Relaxed point defects in LaSc2N3 (P-3m1)

Each is one defect in a periodic cell, named by the atoms that it adds and removes. Nearby atoms may have rearranged, and its site needn't be the most stable one. Unless it was free, the lattice is the bulk crystal's, which may come from another functional.

N in place of one La atom (La8N28Sc18, charge -3, atomic moments summing to 0.7 μB), loosely relaxed in r2SCAN:
54
Lattice="-10.0565 0 0 -5.0283 -8.7092 0 -5.0283 2.9031 8.3557" pbc="T T T"
La -11.778 -8.677 0.011
La -13.528 -6.024 0.03
La -6.667 -5.885 0.023
La -10.028 -5.792 0.006
La -5.086 -2.901 0.033
La -11.757 -2.921 0.13
La -3.154 -0.021 0.053
N -9.979 -7.74 1.626
N -11.721 -4.854 1.622
N -8.378 -4.808 1.63
N -5.003 -4.839 1.586
N -6.728 -1.917 1.582
N -3.345 -1.928 1.618
N -13.302 -7.703 1.777
N -6.754 -7.656 1.81
N -10.08 -2.035 1.841
Sc -15.113 -6.806 2.908
Sc -11.764 -6.765 2.925
Sc -8.355 -6.773 2.897
Sc -13.44 -3.866 2.939
Sc -10.006 -3.841 2.914
Sc -6.744 -3.847 2.918
Sc -11.647 -0.929 2.918
Sc -8.386 -0.912 2.915
Sc -5.016 -0.931 2.938
N -16.719 -5.74 4.18
N -13.406 -5.744 4.187
N -15.068 -2.907 4.166
N -11.773 -2.91 4.206
N -8.314 -2.904 4.181
N -13.434 -0.019 4.202
N -10.039 0.017 4.153
N -6.669 -0.044 4.158
N -10.051 -5.796 4.277
Sc -11.68 -4.716 5.42
Sc -8.397 -4.867 5.481
Sc -15.066 -4.842 5.462
Sc -13.39 -1.869 5.486
Sc -10.046 -1.928 5.499
Sc -6.72 -1.925 5.484
Sc -8.454 0.941 5.47
Sc -11.729 0.992 5.495
Sc -5 0.992 5.468
N -6.859 1.834 6.508
N -10.058 -3.732 6.602
N -13.186 1.977 6.629
N -15.067 -0.962 6.734
N -11.751 -0.953 6.741
N -8.391 -0.967 6.724
N -10.03 1.925 6.728
N -13.373 -3.889 6.778
N -16.734 -3.833 6.761
N -5.883 2.08 7.344
La -13.622 0.314 8.352

N in place of one Sc atom (La9N28Sc17, charge +2), loosely relaxed in r2SCAN:
54
Lattice="-10.0565 0 0 -5.0283 -8.7092 0 -5.0283 2.9031 8.3557" pbc="T T T"
N -5.027 -4.549 1.494
N -6.774 -1.774 1.643
N -3.283 -1.774 1.642
N -10.058 -7.664 1.664
N -11.758 -4.863 1.661
N -8.357 -4.865 1.662
N -10.056 -1.953 1.75
N -13.903 -7.611 1.997
N -6.208 -7.605 1.999
N -15.083 -7.522 2.066
Sc -13.454 -3.941 2.85
Sc -5.03 -0.941 2.821
Sc -10.059 -3.87 2.875
Sc -6.659 -3.944 2.852
Sc -11.639 -6.661 2.984
Sc -8.476 -6.66 2.985
Sc -11.723 -1.171 2.982
Sc -8.392 -1.171 2.982
N -10.057 -5.782 4.174
N -15.086 -2.908 4.194
N -11.731 -2.897 4.232
N -8.382 -2.899 4.233
N -13.38 0.044 4.193
N -6.732 0.043 4.197
N -13.263 -5.708 4.258
N -6.85 -5.708 4.26
N -10.056 -0.16 4.388
Sc -15.082 -4.909 5.292
Sc -11.702 0.983 5.299
Sc -8.412 0.984 5.302
Sc -11.755 -4.795 5.403
Sc -8.359 -4.796 5.403
Sc -13.439 -1.991 5.438
Sc -6.675 -1.993 5.437
Sc -5.028 0.834 5.39
Sc -10.056 -1.949 5.474
N -15.085 -0.929 6.716
N -13.4 1.929 6.736
N -6.709 1.929 6.738
N -10.054 2.044 6.679
N -10.058 -3.928 6.8
N -16.794 -3.835 6.77
N -13.378 -3.833 6.769
N -11.745 -1.033 6.844
N -8.371 -1.031 6.846
La -5.024 2.762 8.028
La -16.736 -5.817 8.183
La -13.431 -5.817 8.183
La -15.088 -2.926 8.325
La -11.705 -2.901 8.291
La -8.41 -2.903 8.292
La -13.393 -0.027 8.334
La -10.059 0.04 8.265
La -6.723 -0.029 8.336

N in place of one Sc atom (La9N28Sc17, charge -2, atomic moments summing to 1.3 μB), loosely relaxed in r2SCAN:
54
Lattice="-10.0565 0 0 -5.0283 -8.7092 0 -5.0283 2.9031 8.3557" pbc="T T T"
La -6.468 -5.961 0.342
N -7.109 -7.851 1.612
N -5.106 -4.423 1.62
N -13.37 -7.75 1.726
N -10.191 -7.711 1.707
N -14.469 -7.154 1.717
N -11.746 -4.81 1.717
N -8.391 -4.811 1.669
N -10.081 -1.908 1.704
N -3.339 -1.919 1.692
N -6.778 -1.824 1.707
Sc -8.404 -6.803 2.921
Sc -13.457 -3.864 2.874
Sc -10.081 -3.87 2.877
Sc -6.713 -3.845 2.909
Sc -5.07 -0.964 2.882
Sc -11.781 -0.942 2.861
Sc -11.657 -6.664 2.972
Sc -8.457 -1.09 2.957
N -10.08 -5.776 4.229
N -15.112 -2.875 4.244
N -8.4 -2.881 4.223
N -13.428 0.036 4.234
N -13.278 -5.711 4.32
N -6.857 -5.714 4.279
N -11.759 -2.88 4.269
N -10.041 -0.146 4.315
N -6.713 0.023 4.266
Sc -15.135 -4.955 5.291
Sc -11.675 0.982 5.33
Sc -8.427 0.983 5.314
Sc -8.42 -4.831 5.405
Sc -6.666 -1.954 5.438
Sc -5.014 0.914 5.441
Sc -11.76 -4.783 5.479
Sc -13.344 -1.987 5.483
Sc -10.116 -1.943 5.461
N -10.135 1.989 6.623
N -9.998 -3.881 6.778
N -16.754 -3.833 6.773
N -15.08 -0.964 6.798
N -11.72 -0.977 6.775
N -8.372 -0.964 6.797
N -13.444 1.919 6.783
N -6.702 1.927 6.806
N -13.293 -3.806 6.857
La -8.321 -2.884 8.208
La -5.032 2.836 8.214
La -14.982 -2.981 8.331
La -13.319 -0.077 8.312
La -16.737 -0.032 8.336
La -10.046 0.016 8.269
La -11.722 2.878 8.284
La -8.404 2.85 8.285

N in place of one Sc atom (La9N28Sc17, charge -4), loosely relaxed in r2SCAN:
54
Lattice="-10.0565 0 0 -5.0283 -8.7092 0 -5.0283 2.9031 8.3557" pbc="T T T"
La -6.509 -5.933 0.332
N -13.237 -7.828 1.502
N -7.062 -7.856 1.624
N -5.081 -4.455 1.604
N -10.11 -7.707 1.702
N -11.73 -4.812 1.708
N -8.392 -4.816 1.652
N -10.071 -1.922 1.704
N -6.737 -1.893 1.713
N -3.325 -1.924 1.677
N -14.359 -7.249 1.822
Sc -8.404 -6.81 2.911
Sc -11.694 -6.687 2.95
Sc -13.461 -3.869 2.893
Sc -10.077 -3.857 2.882
Sc -6.696 -3.815 2.894
Sc -8.455 -1.02 2.938
Sc -5.065 -0.961 2.932
Sc -11.765 -0.922 2.877
N -10.087 -5.788 4.225
N -8.399 -2.876 4.21
N -5.047 -2.868 4.22
N -6.727 0.034 4.207
N -3.385 0.014 4.22
N -13.268 -5.691 4.301
N -6.854 -5.727 4.274
N -11.76 -2.882 4.271
N -10.06 -0.165 4.32
Sc -15.154 -4.949 5.312
Sc -11.684 1.02 5.344
Sc -8.407 -4.826 5.429
Sc -8.446 0.997 5.352
Sc -11.757 -4.793 5.482
Sc -13.351 -1.98 5.506
Sc -6.714 -1.962 5.465
Sc -10.105 -1.944 5.477
Sc -5.029 0.959 5.459
N -10.099 1.97 6.54
N -16.759 -3.846 6.724
N -13.438 1.914 6.748
N -10.001 -3.886 6.769
N -15.091 -0.964 6.779
N -11.742 -1.001 6.806
N -8.364 -0.948 6.775
N -6.718 1.91 6.777
N -13.325 -3.809 6.864
La -10.075 -5.817 8.284
La -15.059 -2.961 8.336
La -8.386 -2.899 8.31
La -13.36 -0.027 8.313
La -10.071 0.043 8.304
La -6.709 -0.009 8.332
La -11.707 2.872 8.335
La -8.44 2.87 8.33

N in place of one Sc atom (La9N28Sc17, charge -1, atomic moments summing to 0.7 μB), loosely relaxed in r2SCAN:
54
Lattice="-10.0565 0 0 -5.0283 -8.7092 0 -5.0283 2.9031 8.3557" pbc="T T T"
La -6.491 -5.962 0.287
N -7.12 -7.849 1.6
N -14.527 -7.149 1.61
N -5.063 -4.49 1.61
N -10.217 -7.708 1.694
N -11.72 -4.797 1.722
N -8.38 -4.809 1.67
N -10.057 -1.887 1.701
N -3.347 -1.92 1.691
N -6.776 -1.792 1.683
N -13.49 -7.609 1.982
Sc -8.381 -6.794 2.92
Sc -13.433 -3.86 2.878
Sc -10.071 -3.867 2.886
Sc -6.703 -3.893 2.92
Sc -5.084 -0.956 2.87
Sc -11.776 -0.941 2.86
Sc -11.605 -6.641 2.997
Sc -8.45 -1.123 2.988
N -10.066 -5.762 4.221
N -15.112 -2.886 4.236
N -8.389 -2.888 4.221
N -13.418 0.038 4.237
N -13.272 -5.714 4.31
N -6.847 -5.704 4.276
N -11.754 -2.876 4.263
N -10.041 -0.145 4.321
N -6.704 0.018 4.27
Sc -15.122 -4.936 5.308
Sc -11.681 0.981 5.34
Sc -8.408 0.972 5.312
Sc -8.425 -4.827 5.398
Sc -6.642 -1.964 5.435
Sc -4.996 0.879 5.436
Sc -11.765 -4.776 5.475
Sc -13.34 -1.985 5.478
Sc -10.119 -1.94 5.477
N -10.177 2.002 6.666
N -9.992 -3.893 6.791
N -16.738 -3.827 6.764
N -13.3 -3.819 6.832
N -15.079 -0.96 6.783
N -11.722 -0.994 6.781
N -8.38 -0.965 6.809
N -13.447 1.909 6.765
N -6.714 1.923 6.788
La -5.06 2.787 8.141
La -16.78 -5.813 8.235
La -8.298 -2.871 8.198
La -14.966 -2.984 8.327
La -16.736 -0.05 8.346
La -13.322 -0.088 8.322
La -10.056 0.015 8.291
La -8.419 2.839 8.294

N in place of one Sc atom (La9N28Sc17, charge -3, atomic moments summing to 0.7 μB), loosely relaxed in r2SCAN:
54
Lattice="-10.0565 0 0 -5.0283 -8.7092 0 -5.0283 2.9031 8.3557" pbc="T T T"
La -6.45 -5.969 0.366
N -13.315 -7.768 1.618
N -7.116 -7.849 1.629
N -14.461 -7.18 1.615
N -5.098 -4.423 1.632
N -10.155 -7.721 1.714
N -11.733 -4.799 1.72
N -8.391 -4.813 1.661
N -10.074 -1.913 1.701
N -3.319 -1.927 1.68
N -6.745 -1.848 1.72
Sc -8.417 -6.809 2.925
Sc -13.454 -3.867 2.894
Sc -10.075 -3.872 2.878
Sc -6.707 -3.821 2.904
Sc -8.463 -1.055 2.943
Sc -5.073 -0.959 2.897
Sc -11.777 -0.936 2.871
Sc -11.681 -6.678 2.955
N -10.082 -5.777 4.229
N -15.107 -2.867 4.244
N -8.398 -2.877 4.219
N -13.435 0.024 4.237
N -6.714 0.036 4.24
N -13.277 -5.702 4.305
N -6.851 -5.723 4.289
N -11.76 -2.877 4.272
N -10.042 -0.149 4.306
Sc -15.153 -4.958 5.3
Sc -11.681 0.993 5.34
Sc -8.424 0.982 5.339
Sc -8.422 -4.826 5.415
Sc -6.686 -1.96 5.448
Sc -5.022 0.925 5.447
Sc -11.757 -4.793 5.486
Sc -13.344 -1.988 5.491
Sc -10.107 -1.937 5.471
N -10.124 1.983 6.612
N -16.753 -3.825 6.75
N -9.985 -3.891 6.775
N -15.078 -0.967 6.798
N -11.723 -0.978 6.778
N -8.37 -0.936 6.78
N -13.447 1.907 6.771
N -6.723 1.92 6.787
N -13.283 -3.798 6.877
La -5.043 2.823 8.247
La -16.779 -5.815 8.321
La -15.008 -2.99 8.331
La -8.335 -2.876 8.258
La -13.326 -0.074 8.306
La -16.749 -0.033 8.342
La -10.064 0.023 8.284
La -8.422 2.856 8.298

La in place of one N atom (La10N26Sc18, charge +6), loosely relaxed in r2SCAN:
54
Lattice="-10.0565 0 0 -5.0283 -8.7092 0 -5.0283 2.9031 8.3557" pbc="T T T"
La -5.025 -2.972 0.272
La -6.777 0.068 0.285
La -3.267 0.07 0.294
N -13.403 -7.756 1.628
N -6.706 -7.751 1.637
N -10.055 -7.722 1.643
N -5.029 -4.822 1.59
N -6.752 -1.958 1.615
N -3.301 -1.954 1.625
N -11.77 -4.872 1.682
N -8.352 -4.869 1.683
N -10.058 -1.917 1.714
Sc -15.088 -6.764 2.885
Sc -11.682 -6.657 2.902
Sc -8.421 -6.651 2.908
Sc -13.292 -3.846 2.889
Sc -6.823 -3.846 2.886
Sc -11.67 -1.063 2.897
Sc -8.436 -1.067 2.889
Sc -5.021 -0.953 2.924
Sc -10.056 -3.857 2.972
N -5.029 -2.771 4.089
N -6.58 -0.099 4.116
N -3.463 -0.09 4.13
N -10.061 -5.835 4.164
N -11.751 -2.91 4.174
N -8.367 -2.909 4.169
N -16.652 -5.882 4.27
N -13.529 -5.892 4.278
N -10.053 0.105 4.293
Sc -15.096 -4.315 5.264
Sc -12.159 0.723 5.264
Sc -7.934 0.696 5.252
Sc -13.405 -1.93 5.44
Sc -6.704 -1.936 5.443
Sc -5.023 1.006 5.432
Sc -11.783 -4.859 5.514
Sc -8.331 -4.858 5.512
Sc -10.056 -1.857 5.511
La -10.013 1.963 6.043
N -13.346 1.879 6.644
N -6.787 1.875 6.642
N -16.697 -3.952 6.651
N -13.488 -3.97 6.654
N -15.09 -1.028 6.721
N -11.719 -0.891 6.673
N -8.395 -0.89 6.669
N -10.064 -3.907 6.807
La -15.082 -2.878 8.347
La -11.76 -2.866 8.337
La -8.351 -2.869 8.342
La -13.432 0.025 8.316
La -6.676 0.024 8.319
La -10.056 -5.805 8.35

Sc in place of one N atom (La9N26Sc19, charge +4), relaxed in r2SCAN:
54
Lattice="-10.0565 0 0 -5.0283 -8.7092 0 -5.0283 2.9031 8.3557" pbc="T T T"
La -6.724 -0.044 0.001
La -3.328 -0.044 0.002
La -10.055 -5.846 0.053
N -13.396 -7.708 1.731
N -10.056 -7.728 1.662
N -6.717 -7.704 1.728
N -11.74 -4.786 1.665
N -8.375 -4.786 1.664
N -5.028 -4.748 1.742
N -6.646 -1.951 1.735
N -3.414 -1.95 1.735
N -10.059 -1.881 1.781
Sc -10.057 0.058 2.244
Sc -11.714 -6.791 2.886
Sc -8.4 -6.789 2.887
Sc -13.424 -3.863 2.896
Sc -10.057 -3.93 2.873
Sc -6.688 -3.861 2.895
Sc -5.028 -1.026 2.908
Sc -15.085 -6.315 3.021
Sc -12.085 -1.207 3.007
Sc -8.028 -1.202 3.006
N -10.056 -5.792 4.189
N -16.74 -5.733 4.238
N -13.43 -5.733 4.238
N -13.432 -0.014 4.222
N -6.682 -0.012 4.224
N -15.085 -2.871 4.307
N -11.78 -2.909 4.258
N -8.333 -2.908 4.259
Sc -11.796 -4.827 5.352
Sc -8.316 -4.826 5.353
Sc -10.057 -2.07 5.445
Sc -5.027 0.87 5.351
Sc -15.084 -4.801 5.543
Sc -13.458 -1.985 5.528
Sc -6.656 -1.985 5.527
Sc -11.825 0.997 5.468
Sc -8.289 0.996 5.47
N -13.352 1.918 6.648
N -6.759 1.919 6.646
N -10.056 -3.819 6.694
N -16.773 -3.868 6.824
N -13.398 -3.868 6.824
N -15.084 -0.932 6.806
N -11.745 -0.944 6.755
N -8.366 -0.943 6.758
N -10.056 1.949 6.767
La -10.056 -5.864 7.798
La -10.055 -0.028 8.217
La -11.715 -2.939 8.34
La -8.396 -2.941 8.339
La -16.75 -0.02 8.343
La -13.418 -0.017 8.343

Sc in place of one N atom (La9N26Sc19, charge +6), loosely relaxed in r2SCAN:
54
Lattice="-10.0565 0 0 -5.0283 -8.7092 0 -5.0283 2.9031 8.3557" pbc="T T T"
La -10.052 -5.84 0.037
La -6.713 -0.025 0.008
La -3.336 -0.026 0.012
N -10.06 -7.748 1.636
N -6.654 -7.722 1.744
N -11.75 -4.784 1.657
N -8.365 -4.782 1.656
N -5.028 -4.707 1.707
N -6.636 -1.971 1.701
N -3.43 -1.973 1.702
N -13.471 -7.729 1.76
N -10.063 -1.792 1.845
Sc -10.069 0.092 2.47
Sc -11.714 -6.785 2.902
Sc -8.397 -6.784 2.901
Sc -15.082 -6.227 2.936
Sc -13.414 -3.86 2.894
Sc -10.057 -3.932 2.884
Sc -6.699 -3.857 2.894
Sc -12.137 -1.246 2.939
Sc -7.982 -1.235 2.937
Sc -5.03 -1.026 2.907
N -16.743 -5.775 4.222
N -13.426 -5.771 4.226
N -10.056 -5.795 4.177
N -11.772 -2.911 4.25
N -8.342 -2.908 4.247
N -13.404 -0.007 4.203
N -6.707 -0.006 4.207
N -15.085 -2.868 4.287
Sc -11.777 -4.831 5.373
Sc -8.333 -4.83 5.371
Sc -5.027 0.879 5.36
Sc -15.083 -4.815 5.53
Sc -10.054 -2.162 5.5
Sc -13.449 -1.986 5.511
Sc -6.663 -1.986 5.507
Sc -11.907 1.051 5.52
Sc -8.202 1.054 5.521
N -10.055 -3.864 6.704
N -11.729 -0.939 6.71
N -8.386 -0.946 6.708
N -13.385 1.927 6.665
N -10.057 1.938 6.72
N -6.727 1.928 6.67
N -16.778 -3.876 6.817
N -13.391 -3.873 6.819
N -15.085 -0.919 6.791
La -10.051 -5.869 7.921
La -10.052 -0.015 8.174
La -18.427 -2.936 8.34
La -11.732 -2.933 8.342
La -16.747 -0.051 8.337
La -13.417 -0.049 8.338

Sc in place of one N atom (La9N26Sc19, charge +5, atomic moments summing to 0.4 μB), loosely relaxed in r2SCAN:
54
Lattice="-10.0565 0 0 -5.0283 -8.7092 0 -5.0283 2.9031 8.3557" pbc="T T T"
La -10.055 -5.84 0.044
La -6.717 -0.034 0.008
La -3.336 -0.034 0.009
N -10.058 -7.732 1.649
N -6.689 -7.715 1.744
N -11.743 -4.788 1.664
N -8.372 -4.786 1.662
N -5.028 -4.732 1.728
N -6.638 -1.959 1.721
N -3.423 -1.959 1.722
N -13.428 -7.72 1.751
N -10.059 -1.848 1.794
Sc -10.061 0.063 2.333
Sc -11.712 -6.788 2.895
Sc -8.401 -6.786 2.894
Sc -13.418 -3.863 2.894
Sc -10.057 -3.926 2.881
Sc -6.694 -3.861 2.895
Sc -5.029 -1.023 2.909
Sc -15.085 -6.27 2.98
Sc -12.118 -1.223 2.974
Sc -7.997 -1.217 2.971
N -10.055 -5.791 4.184
N -16.741 -5.749 4.232
N -13.428 -5.748 4.233
N -13.422 -0.012 4.215
N -6.693 -0.011 4.217
N -15.085 -2.87 4.298
N -11.776 -2.907 4.252
N -8.338 -2.904 4.252
Sc -11.787 -4.827 5.36
Sc -8.324 -4.825 5.359
Sc -5.027 0.872 5.353
Sc -15.084 -4.801 5.537
Sc -10.056 -2.106 5.472
Sc -13.455 -1.985 5.522
Sc -6.659 -1.986 5.521
Sc -11.857 1.023 5.489
Sc -8.254 1.024 5.491
N -10.056 -3.839 6.697
N -11.732 -0.945 6.731
N -8.378 -0.946 6.732
N -13.362 1.92 6.653
N -10.058 1.942 6.743
N -6.75 1.92 6.655
N -16.778 -3.872 6.824
N -13.393 -3.87 6.824
N -15.084 -0.92 6.801
La -10.054 -5.869 7.843
La -10.053 -0.025 8.198
La -18.438 -2.939 8.346
La -11.727 -2.937 8.348
La -16.751 -0.039 8.347
La -13.414 -0.037 8.347
